Relaxed structures from a DFT study of gaseous Ir(allyl)(CO)2; name: (allyl)dicarbonyliridium

They can include metastable forms and fragments. An ion may have rearranged or come apart. Learned potentials proposed many of the starting structures.

The cation of Ir(allyl)(CO)2 (5 C, 5 H, 1 Ir and 2 O atoms, charge +1, doublet), relaxed in ωB97X-D3(BJ):
13
pbc="F F F"
Ir -0.551 0.42 -0.143
C 0.648 -0.516 1.422
C 1.453 -0.372 0.263
C 0.987 -0.889 -0.972
H 0.926 0.017 2.336
H 0.096 -1.455 1.579
H 2.244 0.39 0.257
H 0.458 -1.853 -0.985
H 1.524 -0.641 -1.892
C -1.849 1.284 1.064
O -2.581 1.749 1.783
C -1.434 0.833 -1.858
O -1.921 1.033 -2.853

The anion of Ir(allyl)(CO)2 (5 C, 5 H, 1 Ir and 2 O atoms, charge -1, doublet), relaxed in ωB97X-D3(BJ):
13
pbc="F F F"
Ir -0.373 0.621 -0.124
C 0.643 -1.05 -1.057
C 0.32 -1.326 0.327
C 0.946 -0.408 1.254
H 0.125 -1.63 -1.831
H 1.689 -0.814 -1.307
H -0.406 -2.088 0.634
H 2.003 -0.146 1.09
H 0.669 -0.478 2.313
C -1.009 1.91 1.079
O -1.356 2.719 1.848
C -1.343 1.179 -1.629
O -1.907 1.513 -2.596
